Relaxed crystal structures

Rh2SnSb (Pmc21), relaxed in r2SCAN+rVV10:
{"group": "Pmc2_1", "cell": {"a": 3.864, "b": 6.51, "c": 5.826}, "sites": [["Rh", "2a", 0, 0.0469, 0], ["Rh", "2b", 0.5, 0.4529, 0.0131], ["Sn", "2a", 0, 0.3398, 0.3071], ["Sb", "2b", 0.5, 0.1664, 0.7024]]}

CdSnSb2 (I-42d), relaxed in PBEsol:
{"group": "I-42d", "cell": {"a": 6.515, "c": 12.905}, "sites": [["Cd", "4a", 0, 0, 0], ["Sn", "4b", 0, 0, 0.5], ["Sb", "8d", 0.2459, 0.25, 0.125]]}
